Relaxed point defects in K4ZnBeO4 (I222)

Each is one defect in a periodic cell, named by the atoms that it adds and removes. Nearby atoms may have rearranged, and its site needn't be the most stable one. Unless it was free, the lattice is the bulk crystal's, which may come from another functional.

One Zn vacancy (Be6K24O24Zn5, net moment 2 μB), relaxed in r2SCAN:
59
Lattice="0 0 10.1839 0 -10.3618 0 8.6872 15.5427 -12.7299" pbc="T T T"
K 7.839 11.898 -11.452
O 7.855 4.222 -11.113
O 7.687 6.096 -9.058
K 7.853 8.738 -8.877
K 6.565 3.592 -8.825
O 6.799 11.275 -8.732
Be 5.826 10.356 -7.644
O 4.85 0.946 -6.61
O 6.744 9.441 -6.53
K 6.514 6.771 -6.436
K 7.827 11.96 -6.375
O 7.675 4.273 -6.237
K 5.002 3.579 -6.132
Be 8.67 5.18 -5.212
Zn 5.712 0.039 -5.099
O 7.815 6.131 -4.165
O 3.803 4.235 -3.987
K 7.811 8.852 -3.858
K 4.892 6.773 -3.817
O 4.83 -0.909 -3.612
K 3.672 1.604 -3.569
K 6.962 3.727 -3.599
O 6.731 11.326 -3.626
Zn 2.846 -5.221 -2.546
Be 5.803 10.371 -2.548
K 7.02 6.625 -1.514
O 6.78 9.403 -1.494
O 4.876 0.917 -1.418
K 3.804 -1.61 -1.297
K 4.883 3.571 -1.249
O 1.908 -6.14 -1.052
O 3.812 6.098 -1.128
K 1.667 1.444 -1.032
Be 2.885 -5.172 0.002
Zn 5.841 10.322 0
K 5.016 6.785 1.023
O 1.956 -4.217 1.08
K 1.725 -1.454 1.053
O 3.857 4.272 1.066
K 0.877 -6.691 1.312
K 3.795 1.592 1.271
O 4.884 -0.946 1.441
O 0.872 0.95 1.619
Zn 2.975 5.22 2.553
Be 0.017 -0.001 2.666
K 3.685 -1.602 3.586
O 1.013 -0.908 3.691
K 0.861 -3.583 3.829
K 2.173 1.591 3.89
O 1.943 -6.101 3.984
O 3.838 6.127 4.064
Zn 0 -10.341 5.092
Be 2.861 -5.187 5.098
O 1.888 -4.267 6.186
K 0.834 -6.805 6.331
K 2.122 -1.589 6.279
O 1 0.915 6.512
O 0.832 -0.959 8.567
K 0.848 -3.644 8.906
